Relaxed structures from a DFT study of these cases:
- a 2-atom Ru cluster on Pt(111)
- a single Ru adatom on Pt(111)
- a 3-atom Ru cluster on Pt(111)
- a 4-atom Ru cluster on Pt(111)
- a 5-atom Ru cluster on Pt(111)
- a 6-atom Ru cluster on Pt(111)

They can include metastable forms and reference structures, such as a clean host or a free molecule. Learned potentials proposed many of the starting structures, and made any amorphous part.

A slab (Pt64Ru5, net moment 3.3 μB), relaxed in r2SCAN+rVV10 with the first 32 atoms held:
69
Lattice="11.1036 0 0 5.5518 9.616 0 0 0 25.3" pbc="T T F"
Pt 1.388 0.801 2
Pt 4.164 0.801 2
Pt 6.94 0.801 2
Pt 9.716 0.801 2
Pt 2.776 3.205 2
Pt 5.552 3.205 2
Pt 8.328 3.205 2
Pt 11.104 3.205 2
Pt 4.164 5.609 2
Pt 6.94 5.609 2
Pt 9.716 5.609 2
Pt 12.492 5.609 2
Pt 5.552 8.013 2
Pt 8.328 8.013 2
Pt 11.104 8.013 2
Pt 13.879 8.013 2
Pt 2.776 1.603 4.266
Pt 5.552 1.603 4.266
Pt 8.328 1.603 4.266
Pt 11.104 1.603 4.266
Pt 4.164 4.007 4.266
Pt 6.94 4.007 4.266
Pt 9.716 4.007 4.266
Pt 12.492 4.007 4.266
Pt 5.552 6.411 4.266
Pt 8.328 6.411 4.266
Pt 11.104 6.411 4.266
Pt 13.879 6.411 4.266
Pt 6.94 8.815 4.266
Pt 9.716 8.815 4.266
Pt 12.492 8.815 4.266
Pt 15.267 8.815 4.266
Pt 8.333 0.043 6.483
Pt 6.921 2.394 6.511
Pt 9.709 2.389 6.539
Pt 12.49 2.406 6.545
Pt 5.591 4.792 6.483
Pt 8.31 4.811 6.539
Pt 11.072 4.791 6.529
Pt 13.85 4.785 6.505
Pt 4.182 7.223 6.478
Pt 9.715 7.211 6.545
Pt 12.456 7.199 6.505
Pt 8.318 9.611 6.528
Pt 11.106 0.009 6.555
Pt 4.137 2.4 6.551
Pt 6.948 7.211 6.555
Pt 11.086 9.596 6.551
Pt 4.202 5.543 8.596
Pt 13.84 8.08 8.596
Pt 4.165 0.803 8.843
Pt 6.913 0.828 8.825
Pt 5.561 3.17 8.825
Pt 8.315 3.199 8.814
Pt 11.062 3.168 8.841
Pt 12.38 5.546 8.823
Pt 9.662 5.593 8.841
Pt 5.648 8.07 8.847
Pt 1.418 0.833 8.851
Pt 8.369 8.025 8.851
Pt 9.72 0.822 8.963
Pt 2.758 3.177 8.965
Pt 6.959 5.605 8.963
Pt 11.069 8.013 8.965
Ru 3.014 5.173 10.807
Ru 5.128 6.391 10.823
Ru 12.925 7.237 10.807
Ru 15.038 8.459 10.823
Ru 14.565 6.807 12.621

A slab (Pt64Ru5), relaxed in RPBE with the first 32 atoms held:
69
Lattice="11.2939 0 0 5.6469 9.7808 0 0 0 25.7336" pbc="T T F"
Pt 1.412 0.815 2.034
Pt 4.235 0.815 2.034
Pt 7.059 0.815 2.034
Pt 9.883 0.815 2.034
Pt 2.824 3.26 2.034
Pt 5.647 3.26 2.034
Pt 8.471 3.26 2.034
Pt 11.294 3.26 2.034
Pt 4.235 5.705 2.034
Pt 7.059 5.705 2.034
Pt 9.883 5.705 2.034
Pt 12.706 5.705 2.034
Pt 5.647 8.15 2.034
Pt 8.471 8.15 2.034
Pt 11.294 8.15 2.034
Pt 14.117 8.15 2.034
Pt 2.824 1.631 4.339
Pt 5.647 1.631 4.339
Pt 8.471 1.631 4.339
Pt 11.294 1.631 4.339
Pt 4.235 4.076 4.339
Pt 7.059 4.076 4.339
Pt 9.883 4.076 4.339
Pt 12.706 4.076 4.339
Pt 5.647 6.521 4.339
Pt 8.471 6.521 4.339
Pt 11.294 6.521 4.339
Pt 14.117 6.521 4.339
Pt 7.059 8.966 4.339
Pt 9.883 8.966 4.339
Pt 12.706 8.966 4.339
Pt 15.529 8.966 4.339
Pt 2.829 0.018 6.64
Pt 8.478 0.006 6.641
Pt 1.429 2.442 6.64
Pt 4.219 2.437 6.626
Pt 7.074 2.438 6.63
Pt 9.896 2.429 6.637
Pt 5.648 4.908 6.63
Pt 8.471 4.891 6.645
Pt 11.301 4.88 6.608
Pt 4.244 7.34 6.641
Pt 9.876 7.348 6.608
Pt 12.705 7.336 6.622
Pt 7.051 7.356 6.637
Pt 5.65 0.01 6.653
Pt 2.833 4.888 6.653
Pt 16.923 9.771 6.677
Pt 5.63 3.25 8.766
Pt 9.951 5.746 8.943
Pt 7.048 0.671 8.971
Pt 1.385 0.8 8.991
Pt 8.608 3.316 8.957
Pt 11.334 3.251 8.967
Pt 12.661 5.701 8.959
Pt 4.105 5.77 8.971
Pt 7.174 5.798 8.957
Pt 11.267 8.115 8.959
Pt 14.107 8.146 8.952
Pt 8.482 8.191 8.967
Pt 4.163 0.77 9.094
Pt 9.904 0.801 9.117
Pt 2.748 3.221 9.094
Pt 5.645 8.177 9.117
Ru 6.928 4 10.911
Ru 5.721 1.81 10.955
Ru 8.191 1.804 11.011
Ru 4.427 4.05 10.955
Ru 5.657 6.192 11.011

A slab (Pt64Ru5), relaxed in PBEsol with the first 32 atoms held:
69
Lattice="11.0829 0 0 5.5415 9.5981 0 0 0 25.2529" pbc="T T F"
Pt 1.386 0.799 1.996
Pt 4.156 0.799 1.996
Pt 6.927 0.799 1.996
Pt 9.698 0.799 1.996
Pt 2.771 3.199 1.996
Pt 5.542 3.199 1.996
Pt 8.312 3.199 1.996
Pt 11.083 3.199 1.996
Pt 4.156 5.599 1.996
Pt 6.927 5.599 1.996
Pt 9.698 5.599 1.996
Pt 12.469 5.599 1.996
Pt 5.542 7.998 1.996
Pt 8.312 7.998 1.996
Pt 11.083 7.998 1.996
Pt 13.853 7.998 1.996
Pt 2.771 1.6 4.258
Pt 5.542 1.6 4.258
Pt 8.312 1.6 4.258
Pt 11.083 1.6 4.258
Pt 4.156 4 4.258
Pt 6.927 4 4.258
Pt 9.698 4 4.258
Pt 12.469 4 4.258
Pt 5.542 6.399 4.258
Pt 8.312 6.399 4.258
Pt 11.083 6.399 4.258
Pt 13.853 6.399 4.258
Pt 6.927 8.799 4.258
Pt 9.698 8.799 4.258
Pt 12.469 8.799 4.258
Pt 15.239 8.799 4.258
Pt 2.773 0.014 6.519
Pt 5.538 0.005 6.526
Pt 8.319 0.002 6.518
Pt 1.399 2.395 6.519
Pt 4.133 2.387 6.506
Pt 6.942 2.389 6.501
Pt 9.713 2.381 6.513
Pt 2.773 4.794 6.526
Pt 5.54 4.818 6.501
Pt 8.316 4.802 6.514
Pt 11.088 4.789 6.49
Pt 4.161 7.205 6.518
Pt 6.918 7.222 6.513
Pt 9.691 7.208 6.49
Pt 12.466 7.197 6.503
Pt 16.606 9.588 6.555
Pt 5.534 3.195 8.594
Pt 6.91 0.664 8.783
Pt 1.357 0.784 8.819
Pt 8.435 3.248 8.774
Pt 11.114 3.19 8.798
Pt 9.757 5.634 8.778
Pt 12.423 5.593 8.791
Pt 4.03 5.653 8.783
Pt 7.03 5.681 8.774
Pt 8.32 8.031 8.798
Pt 11.055 7.963 8.791
Pt 13.839 7.99 8.787
Pt 4.086 0.758 8.92
Pt 9.71 0.785 8.941
Pt 2.699 3.16 8.92
Pt 5.535 8.018 8.941
Ru 5.617 1.779 10.737
Ru 6.812 3.933 10.704
Ru 4.349 3.977 10.737
Ru 8.031 1.758 10.798
Ru 5.537 6.076 10.798

A slab (Pt64Ru5, net moment 3.6 μB), relaxed in RPBE with the first 32 atoms held:
69
Lattice="11.2939 0 0 5.6469 9.7808 0 0 0 25.7336" pbc="T T F"
Pt 1.412 0.815 2.034
Pt 4.235 0.815 2.034
Pt 7.059 0.815 2.034
Pt 9.883 0.815 2.034
Pt 2.824 3.26 2.034
Pt 5.647 3.26 2.034
Pt 8.471 3.26 2.034
Pt 11.294 3.26 2.034
Pt 4.235 5.705 2.034
Pt 7.059 5.705 2.034
Pt 9.883 5.705 2.034
Pt 12.706 5.705 2.034
Pt 5.647 8.15 2.034
Pt 8.471 8.15 2.034
Pt 11.294 8.15 2.034
Pt 14.117 8.15 2.034
Pt 2.824 1.631 4.339
Pt 5.647 1.631 4.339
Pt 8.471 1.631 4.339
Pt 11.294 1.631 4.339
Pt 4.235 4.076 4.339
Pt 7.059 4.076 4.339
Pt 9.883 4.076 4.339
Pt 12.706 4.076 4.339
Pt 5.647 6.521 4.339
Pt 8.471 6.521 4.339
Pt 11.294 6.521 4.339
Pt 14.117 6.521 4.339
Pt 7.059 8.966 4.339
Pt 9.883 8.966 4.339
Pt 12.706 8.966 4.339
Pt 15.529 8.966 4.339
Pt 2.829 0.003 6.635
Pt 8.491 0.048 6.594
Pt 7.062 2.447 6.615
Pt 9.894 2.437 6.646
Pt 2.815 4.875 6.617
Pt 5.698 4.885 6.593
Pt 8.468 4.905 6.646
Pt 11.287 4.887 6.649
Pt 4.259 7.35 6.599
Pt 12.687 7.337 6.617
Pt 0.017 0.009 6.671
Pt 4.226 2.448 6.661
Pt 1.428 2.454 6.654
Pt 7.074 7.346 6.671
Pt 9.897 7.346 6.654
Pt 11.291 9.772 6.661
Pt 4.301 5.623 8.741
Pt 14.079 8.25 8.741
Pt 4.248 0.823 8.991
Pt 1.458 0.856 8.991
Pt 7.043 0.865 8.967
Pt 5.682 3.223 8.967
Pt 11.266 3.227 8.982
Pt 8.478 3.265 8.963
Pt 9.839 5.699 8.982
Pt 12.612 5.652 8.988
Pt 5.748 8.21 9.012
Pt 8.529 8.171 8.991
Pt 9.903 0.843 9.123
Pt 2.822 3.241 9.123
Pt 7.093 5.71 9.123
Pt 11.276 8.16 9.123
Ru 3.087 5.286 10.971
Ru 5.214 6.511 10.994
Ru 13.179 7.367 10.971
Ru 15.304 8.596 10.994
Ru 14.824 6.929 12.809

A slab (Pt64Ru5, net moment 2.2 μB), relaxed in PBEsol with the first 32 atoms held:
69
Lattice="11.0829 0 0 5.5415 9.5981 0 0 0 25.2529" pbc="T T F"
Pt 1.386 0.799 1.996
Pt 4.156 0.799 1.996
Pt 6.927 0.799 1.996
Pt 9.698 0.799 1.996
Pt 2.771 3.199 1.996
Pt 5.542 3.199 1.996
Pt 8.312 3.199 1.996
Pt 11.083 3.199 1.996
Pt 4.156 5.599 1.996
Pt 6.927 5.599 1.996
Pt 9.698 5.599 1.996
Pt 12.469 5.599 1.996
Pt 5.542 7.998 1.996
Pt 8.312 7.998 1.996
Pt 11.083 7.998 1.996
Pt 13.853 7.998 1.996
Pt 2.771 1.6 4.258
Pt 5.542 1.6 4.258
Pt 8.312 1.6 4.258
Pt 11.083 1.6 4.258
Pt 4.156 4 4.258
Pt 6.927 4 4.258
Pt 9.698 4 4.258
Pt 12.469 4 4.258
Pt 5.542 6.399 4.258
Pt 8.312 6.399 4.258
Pt 11.083 6.399 4.258
Pt 13.853 6.399 4.258
Pt 6.927 8.799 4.258
Pt 9.698 8.799 4.258
Pt 12.469 8.799 4.258
Pt 15.239 8.799 4.258
Pt 0.015 0.011 6.545
Pt 2.776 0.003 6.513
Pt 8.328 0.051 6.474
Pt 1.399 2.405 6.532
Pt 4.147 2.401 6.539
Pt 6.926 2.4 6.499
Pt 9.706 2.393 6.524
Pt 5.593 4.788 6.474
Pt 8.31 4.811 6.524
Pt 11.071 4.793 6.523
Pt 13.84 4.779 6.49
Pt 4.181 7.214 6.466
Pt 6.943 7.207 6.545
Pt 9.708 7.208 6.532
Pt 12.444 7.198 6.49
Pt 11.079 9.59 6.539
Pt 4.205 5.537 8.565
Pt 13.824 8.073 8.565
Pt 1.423 0.834 8.819
Pt 4.164 0.805 8.819
Pt 6.911 0.836 8.802
Pt 5.564 3.169 8.802
Pt 8.313 3.201 8.793
Pt 11.056 3.168 8.811
Pt 12.377 5.547 8.807
Pt 9.656 5.592 8.811
Pt 8.36 8.015 8.819
Pt 5.633 8.052 8.83
Pt 9.709 0.825 8.94
Pt 2.767 3.176 8.941
Pt 6.954 5.597 8.94
Pt 11.06 8.008 8.941
Ru 3.031 5.179 10.756
Ru 5.126 6.385 10.783
Ru 12.927 7.235 10.756
Ru 15.018 8.446 10.783
Ru 14.547 6.8 12.557

A slab (Pt64Ru6, net moment 0.3 μB), relaxed in r2SCAN+rVV10 with the first 32 atoms held:
70
Lattice="11.1036 0 0 5.5518 9.616 0 0 0 25.3" pbc="T T F"
Pt 1.388 0.801 2
Pt 4.164 0.801 2
Pt 6.94 0.801 2
Pt 9.716 0.801 2
Pt 2.776 3.205 2
Pt 5.552 3.205 2
Pt 8.328 3.205 2
Pt 11.104 3.205 2
Pt 4.164 5.609 2
Pt 6.94 5.609 2
Pt 9.716 5.609 2
Pt 12.492 5.609 2
Pt 5.552 8.013 2
Pt 8.328 8.013 2
Pt 11.104 8.013 2
Pt 13.879 8.013 2
Pt 2.776 1.603 4.266
Pt 5.552 1.603 4.266
Pt 8.328 1.603 4.266
Pt 11.104 1.603 4.266
Pt 4.164 4.007 4.266
Pt 6.94 4.007 4.266
Pt 9.716 4.007 4.266
Pt 12.492 4.007 4.266
Pt 5.552 6.411 4.266
Pt 8.328 6.411 4.266
Pt 11.104 6.411 4.266
Pt 13.879 6.411 4.266
Pt 6.94 8.815 4.266
Pt 9.716 8.815 4.266
Pt 12.492 8.815 4.266
Pt 15.267 8.815 4.266
Pt 1.393 2.406 6.547
Pt 4.141 2.404 6.506
Pt 6.957 2.414 6.491
Pt 9.728 2.407 6.541
Pt 8.325 4.817 6.543
Pt 11.112 4.817 6.529
Pt 5.537 4.853 6.509
Pt 6.929 7.199 6.533
Pt 9.729 7.212 6.534
Pt 8.305 9.606 6.521
Pt 11.096 9.599 6.508
Pt 13.928 9.598 6.505
Pt 0.011 0.017 6.561
Pt 13.877 4.811 6.562
Pt 12.506 7.225 6.553
Pt 15.25 7.213 6.575
Pt 7.004 0.772 8.642
Pt 5.538 3.255 8.631
Pt 4.153 0.683 8.756
Pt 11.129 3.231 8.839
Pt 8.443 3.266 8.829
Pt 9.729 5.624 8.844
Pt 8.3 7.973 8.827
Pt 1.384 0.789 8.944
Pt 9.793 0.795 8.947
Pt 2.702 3.282 8.865
Pt 12.482 5.658 8.856
Pt 11.057 7.945 8.907
Pt 5.567 8.03 8.854
Pt 4.16 5.693 8.953
Pt 6.946 5.663 8.951
Pt 13.923 8.01 8.98
Ru 5.628 1.633 10.739
Ru 8.167 1.611 10.838
Ru 3.088 1.675 10.834
Ru 6.844 3.824 10.828
Ru 4.338 3.908 10.871
Ru 12.344 9.029 10.851

A slab (Pt64Ru6, net moment 1.7 μB), relaxed in r2SCAN+rVV10 with the first 32 atoms held:
70
Lattice="11.1036 0 0 5.5518 9.616 0 0 0 25.3" pbc="T T F"
Pt 1.388 0.801 2
Pt 4.164 0.801 2
Pt 6.94 0.801 2
Pt 9.716 0.801 2
Pt 2.776 3.205 2
Pt 5.552 3.205 2
Pt 8.328 3.205 2
Pt 11.104 3.205 2
Pt 4.164 5.609 2
Pt 6.94 5.609 2
Pt 9.716 5.609 2
Pt 12.492 5.609 2
Pt 5.552 8.013 2
Pt 8.328 8.013 2
Pt 11.104 8.013 2
Pt 13.879 8.013 2
Pt 2.776 1.603 4.266
Pt 5.552 1.603 4.266
Pt 8.328 1.603 4.266
Pt 11.104 1.603 4.266
Pt 4.164 4.007 4.266
Pt 6.94 4.007 4.266
Pt 9.716 4.007 4.266
Pt 12.492 4.007 4.266
Pt 5.552 6.411 4.266
Pt 8.328 6.411 4.266
Pt 11.104 6.411 4.266
Pt 13.879 6.411 4.266
Pt 6.94 8.815 4.266
Pt 9.716 8.815 4.266
Pt 12.492 8.815 4.266
Pt 15.267 8.815 4.266
Pt 0.012 0.014 6.534
Pt 2.767 0.014 6.534
Pt 5.546 0.003 6.508
Pt 8.336 0.003 6.509
Pt 4.149 2.406 6.536
Pt 6.941 2.408 6.537
Pt 9.734 2.406 6.536
Pt 2.772 4.787 6.536
Pt 5.533 4.798 6.513
Pt 8.35 4.797 6.513
Pt 11.111 4.787 6.536
Pt 4.165 7.207 6.543
Pt 6.941 7.24 6.508
Pt 9.717 7.207 6.543
Pt 12.493 7.201 6.51
Pt 1.39 2.406 6.592
Pt 6.942 5.618 8.618
Pt 6.942 0.746 8.82
Pt 4.17 0.797 8.838
Pt 9.714 0.796 8.839
Pt 5.54 3.088 8.826
Pt 8.344 3.087 8.826
Pt 12.494 5.614 8.838
Pt 4.052 5.652 8.83
Pt 9.832 5.652 8.829
Pt 11.157 8.043 8.824
Pt 13.83 8.043 8.824
Pt 5.459 8.082 8.828
Pt 8.424 8.082 8.828
Pt 1.39 0.834 8.962
Pt 2.75 3.186 8.975
Pt 11.134 3.186 8.976
Ru 6.942 4.189 10.787
Ru 5.685 6.323 10.793
Ru 8.199 6.323 10.793
Ru 4.388 4.125 10.858
Ru 9.496 4.125 10.858
Ru 6.942 8.556 10.856

A slab (Pt64Ru6, net moment 4.3 μB), relaxed in r2SCAN+rVV10 with the first 32 atoms held:
70
Lattice="11.1036 0 0 5.5518 9.616 0 0 0 25.3" pbc="T T F"
Pt 1.388 0.801 2
Pt 4.164 0.801 2
Pt 6.94 0.801 2
Pt 9.716 0.801 2
Pt 2.776 3.205 2
Pt 5.552 3.205 2
Pt 8.328 3.205 2
Pt 11.104 3.205 2
Pt 4.164 5.609 2
Pt 6.94 5.609 2
Pt 9.716 5.609 2
Pt 12.492 5.609 2
Pt 5.552 8.013 2
Pt 8.328 8.013 2
Pt 11.104 8.013 2
Pt 13.879 8.013 2
Pt 2.776 1.603 4.266
Pt 5.552 1.603 4.266
Pt 8.328 1.603 4.266
Pt 11.104 1.603 4.266
Pt 4.164 4.007 4.266
Pt 6.94 4.007 4.266
Pt 9.716 4.007 4.266
Pt 12.492 4.007 4.266
Pt 5.552 6.411 4.266
Pt 8.328 6.411 4.266
Pt 11.104 6.411 4.266
Pt 13.879 6.411 4.266
Pt 6.94 8.815 4.266
Pt 9.716 8.815 4.266
Pt 12.492 8.815 4.266
Pt 15.267 8.815 4.266
Pt 0.011 0.01 6.546
Pt 5.564 0.008 6.535
Pt 1.427 2.382 6.504
Pt 4.176 2.412 6.535
Pt 6.907 2.386 6.509
Pt 9.72 2.393 6.503
Pt 2.79 4.821 6.541
Pt 8.32 4.818 6.503
Pt 11.14 4.83 6.492
Pt 4.178 7.221 6.528
Pt 6.953 7.218 6.546
Pt 12.509 7.219 6.541
Pt 9.716 7.258 6.503
Pt 8.336 0.007 6.553
Pt 5.561 4.813 6.553
Pt 8.318 9.611 6.569
Pt 8.356 3.222 8.659
Pt 11.205 3.228 8.672
Pt 9.784 5.687 8.672
Pt 4.171 0.807 8.831
Pt 2.832 3.22 8.847
Pt 4.176 5.632 8.848
Pt 5.586 8.034 8.835
Pt 13.904 8.014 8.848
Pt 11.143 8.056 8.847
Pt 9.783 0.718 8.88
Pt 6.92 0.775 8.906
Pt 5.519 3.203 8.906
Pt 6.901 5.711 8.88
Pt 12.588 5.666 8.921
Pt 1.436 0.813 8.97
Pt 8.361 8.052 8.97
Ru 8.366 1.8 10.808
Ru 7.129 3.943 10.807
Ru 10.944 4.717 10.809
Ru 10.746 2.174 10.927
Ru 8.642 5.818 10.927
Ru 9.183 3.701 12.254

A slab (Pt64Ru6, net moment 0.6 μB), relaxed in RPBE with the first 32 atoms held:
70
Lattice="11.2939 0 0 5.6469 9.7808 0 0 0 25.7336" pbc="T T F"
Pt 1.412 0.815 2.034
Pt 4.235 0.815 2.034
Pt 7.059 0.815 2.034
Pt 9.883 0.815 2.034
Pt 2.824 3.26 2.034
Pt 5.647 3.26 2.034
Pt 8.471 3.26 2.034
Pt 11.294 3.26 2.034
Pt 4.235 5.705 2.034
Pt 7.059 5.705 2.034
Pt 9.883 5.705 2.034
Pt 12.706 5.705 2.034
Pt 5.647 8.15 2.034
Pt 8.471 8.15 2.034
Pt 11.294 8.15 2.034
Pt 14.117 8.15 2.034
Pt 2.824 1.631 4.339
Pt 5.647 1.631 4.339
Pt 8.471 1.631 4.339
Pt 11.294 1.631 4.339
Pt 4.235 4.076 4.339
Pt 7.059 4.076 4.339
Pt 9.883 4.076 4.339
Pt 12.706 4.076 4.339
Pt 5.647 6.521 4.339
Pt 8.471 6.521 4.339
Pt 11.294 6.521 4.339
Pt 14.117 6.521 4.339
Pt 7.059 8.966 4.339
Pt 9.883 8.966 4.339
Pt 12.706 8.966 4.339
Pt 15.529 8.966 4.339
Pt 0.016 0.014 6.643
Pt 2.807 0.014 6.643
Pt 5.637 0.004 6.608
Pt 8.481 0.005 6.608
Pt 4.214 2.451 6.644
Pt 9.903 2.451 6.644
Pt 2.819 4.867 6.645
Pt 5.627 4.878 6.622
Pt 8.491 4.878 6.622
Pt 11.299 4.867 6.645
Pt 12.706 7.322 6.608
Pt 7.059 7.36 6.623
Pt 1.412 2.444 6.734
Pt 7.059 2.452 6.65
Pt 4.24 7.33 6.653
Pt 9.877 7.33 6.653
Pt 7.059 5.705 8.733
Pt 7.058 0.753 8.945
Pt 11.348 8.179 8.946
Pt 14.063 8.179 8.946
Pt 4.232 0.815 8.965
Pt 9.885 0.814 8.965
Pt 5.622 3.128 8.98
Pt 8.495 3.128 8.98
Pt 4.11 5.744 8.983
Pt 10.007 5.744 8.983
Pt 12.705 5.7 8.968
Pt 5.544 8.235 8.982
Pt 8.573 8.235 8.982
Pt 1.412 0.837 9.163
Pt 2.801 3.245 9.164
Pt 11.316 3.245 9.164
Ru 7.059 4.258 10.908
Ru 5.803 6.429 10.91
Ru 8.314 6.429 10.91
Ru 4.538 4.244 11.064
Ru 9.578 4.244 11.064
Ru 7.058 8.618 11.06

A slab (Pt64Ru6, net moment 0.4 μB), relaxed in PBEsol with the first 32 atoms held:
70
Lattice="11.0829 0 0 5.5415 9.5981 0 0 0 25.2529" pbc="T T F"
Pt 1.386 0.799 1.996
Pt 4.156 0.799 1.996
Pt 6.927 0.799 1.996
Pt 9.698 0.799 1.996
Pt 2.771 3.199 1.996
Pt 5.542 3.199 1.996
Pt 8.312 3.199 1.996
Pt 11.083 3.199 1.996
Pt 4.156 5.599 1.996
Pt 6.927 5.599 1.996
Pt 9.698 5.599 1.996
Pt 12.469 5.599 1.996
Pt 5.542 7.998 1.996
Pt 8.312 7.998 1.996
Pt 11.083 7.998 1.996
Pt 13.853 7.998 1.996
Pt 2.771 1.6 4.258
Pt 5.542 1.6 4.258
Pt 8.312 1.6 4.258
Pt 11.083 1.6 4.258
Pt 4.156 4 4.258
Pt 6.927 4 4.258
Pt 9.698 4 4.258
Pt 12.469 4 4.258
Pt 5.542 6.399 4.258
Pt 8.312 6.399 4.258
Pt 11.083 6.399 4.258
Pt 13.853 6.399 4.258
Pt 6.927 8.799 4.258
Pt 9.698 8.799 4.258
Pt 12.469 8.799 4.258
Pt 15.239 8.799 4.258
Pt 0.014 0.018 6.521
Pt 2.757 0.018 6.521
Pt 5.532 0.005 6.492
Pt 8.321 0.006 6.492
Pt 4.134 2.403 6.521
Pt 6.927 2.401 6.523
Pt 9.72 2.403 6.521
Pt 2.762 4.778 6.521
Pt 5.519 4.787 6.494
Pt 8.334 4.787 6.494
Pt 11.091 4.778 6.521
Pt 4.157 7.198 6.523
Pt 6.927 7.225 6.494
Pt 9.696 7.198 6.523
Pt 12.468 7.189 6.492
Pt 1.385 2.4 6.611
Pt 6.927 5.599 8.569
Pt 6.927 0.746 8.781
Pt 4.154 0.801 8.803
Pt 9.699 0.801 8.803
Pt 5.518 3.085 8.795
Pt 8.335 3.085 8.795
Pt 4.045 5.636 8.795
Pt 9.809 5.636 8.795
Pt 12.468 5.598 8.804
Pt 11.13 8.026 8.781
Pt 13.806 8.026 8.781
Pt 5.453 8.076 8.795
Pt 8.4 8.076 8.795
Pt 1.385 0.821 8.981
Pt 2.752 3.189 8.982
Pt 11.101 3.189 8.981
Ru 6.927 4.172 10.709
Ru 5.689 6.313 10.708
Ru 8.164 6.313 10.708
Ru 4.449 4.168 10.851
Ru 9.405 4.168 10.851
Ru 6.927 8.461 10.85

A slab (Pt64Ru6, net moment 7.5 μB), relaxed in RPBE with the first 32 atoms held:
70
Lattice="11.2939 0 0 5.6469 9.7808 0 0 0 25.7336" pbc="T T F"
Pt 1.412 0.815 2.034
Pt 4.235 0.815 2.034
Pt 7.059 0.815 2.034
Pt 9.883 0.815 2.034
Pt 2.824 3.26 2.034
Pt 5.647 3.26 2.034
Pt 8.471 3.26 2.034
Pt 11.294 3.26 2.034
Pt 4.235 5.705 2.034
Pt 7.059 5.705 2.034
Pt 9.883 5.705 2.034
Pt 12.706 5.705 2.034
Pt 5.647 8.15 2.034
Pt 8.471 8.15 2.034
Pt 11.294 8.15 2.034
Pt 14.117 8.15 2.034
Pt 2.824 1.631 4.339
Pt 5.647 1.631 4.339
Pt 8.471 1.631 4.339
Pt 11.294 1.631 4.339
Pt 4.235 4.076 4.339
Pt 7.059 4.076 4.339
Pt 9.883 4.076 4.339
Pt 12.706 4.076 4.339
Pt 5.647 6.521 4.339
Pt 8.471 6.521 4.339
Pt 11.294 6.521 4.339
Pt 14.117 6.521 4.339
Pt 7.059 8.966 4.339
Pt 9.883 8.966 4.339
Pt 12.706 8.966 4.339
Pt 15.529 8.966 4.339
Pt 5.656 0.01 6.644
Pt 1.447 2.415 6.609
Pt 4.248 2.45 6.644
Pt 7.021 2.424 6.618
Pt 9.876 2.427 6.612
Pt 8.451 4.894 6.612
Pt 11.317 4.904 6.6
Pt 4.238 7.338 6.632
Pt 9.873 7.382 6.609
Pt 0.003 0.005 6.659
Pt 8.472 0.001 6.667
Pt 5.648 4.892 6.667
Pt 14.117 4.896 6.652
Pt 7.064 7.337 6.659
Pt 12.71 7.333 6.652
Pt 8.454 9.772 6.685
Pt 8.491 3.273 8.796
Pt 11.395 3.254 8.803
Pt 9.927 5.798 8.803
Pt 9.922 0.703 9.046
Pt 4.225 0.81 8.979
Pt 2.874 3.252 8.984
Pt 4.208 5.711 8.988
Pt 6.981 5.797 9.046
Pt 14.108 8.126 8.988
Pt 5.646 8.151 8.971
Pt 11.311 8.2 8.984
Pt 1.433 0.803 9.136
Pt 7.028 0.78 9.079
Pt 5.601 3.252 9.079
Pt 12.76 5.738 9.101
Pt 8.47 8.176 9.135
Ru 11.008 4.726 10.936
Ru 8.527 1.854 10.969
Ru 7.28 4.013 10.969
Ru 10.93 2.193 11.084
Ru 8.775 5.924 11.084
Ru 9.308 3.744 12.464

A slab (Pt64Ru6), relaxed in PBEsol with the first 32 atoms held:
70
Lattice="11.0829 0 0 5.5415 9.5981 0 0 0 25.2529" pbc="T T F"
Pt 1.386 0.799 1.996
Pt 4.156 0.799 1.996
Pt 6.927 0.799 1.996
Pt 9.698 0.799 1.996
Pt 2.771 3.199 1.996
Pt 5.542 3.199 1.996
Pt 8.312 3.199 1.996
Pt 11.083 3.199 1.996
Pt 4.156 5.599 1.996
Pt 6.927 5.599 1.996
Pt 9.698 5.599 1.996
Pt 12.469 5.599 1.996
Pt 5.542 7.998 1.996
Pt 8.312 7.998 1.996
Pt 11.083 7.998 1.996
Pt 13.853 7.998 1.996
Pt 2.771 1.6 4.258
Pt 5.542 1.6 4.258
Pt 8.312 1.6 4.258
Pt 11.083 1.6 4.258
Pt 4.156 4 4.258
Pt 6.927 4 4.258
Pt 9.698 4 4.258
Pt 12.469 4 4.258
Pt 5.542 6.399 4.258
Pt 8.312 6.399 4.258
Pt 11.083 6.399 4.258
Pt 13.853 6.399 4.258
Pt 6.927 8.799 4.258
Pt 9.698 8.799 4.258
Pt 12.469 8.799 4.258
Pt 15.239 8.799 4.258
Pt 5.549 0.012 6.523
Pt 1.427 2.356 6.479
Pt 4.17 2.401 6.523
Pt 6.892 2.38 6.517
Pt 9.684 2.375 6.483
Pt 5.527 4.798 6.541
Pt 8.284 4.8 6.483
Pt 11.095 4.806 6.476
Pt 13.838 4.799 6.532
Pt 6.924 7.201 6.533
Pt 12.46 7.186 6.532
Pt 15.229 7.193 6.513
Pt 9.68 7.257 6.479
Pt 5.542 9.595 6.533
Pt 13.844 9.587 6.541
Pt 8.291 9.586 6.571
Pt 11.192 3.154 8.61
Pt 9.712 5.716 8.61
Pt 8.376 3.237 8.653
Pt 9.713 0.687 8.835
Pt 4.13 0.785 8.811
Pt 2.805 3.176 8.809
Pt 4.101 5.591 8.821
Pt 6.836 5.67 8.835
Pt 5.514 7.983 8.799
Pt 11.08 8.04 8.81
Pt 13.819 7.955 8.821
Pt 6.88 0.762 8.913
Pt 5.485 3.179 8.913
Pt 12.476 5.604 8.933
Pt 1.39 0.768 8.983
Pt 8.286 8.019 8.983
Ru 10.55 4.492 10.649
Ru 8.371 1.79 10.738
Ru 7.121 3.956 10.738
Ru 10.743 2.068 10.861
Ru 8.547 5.872 10.861
Ru 9.011 3.603 12.223
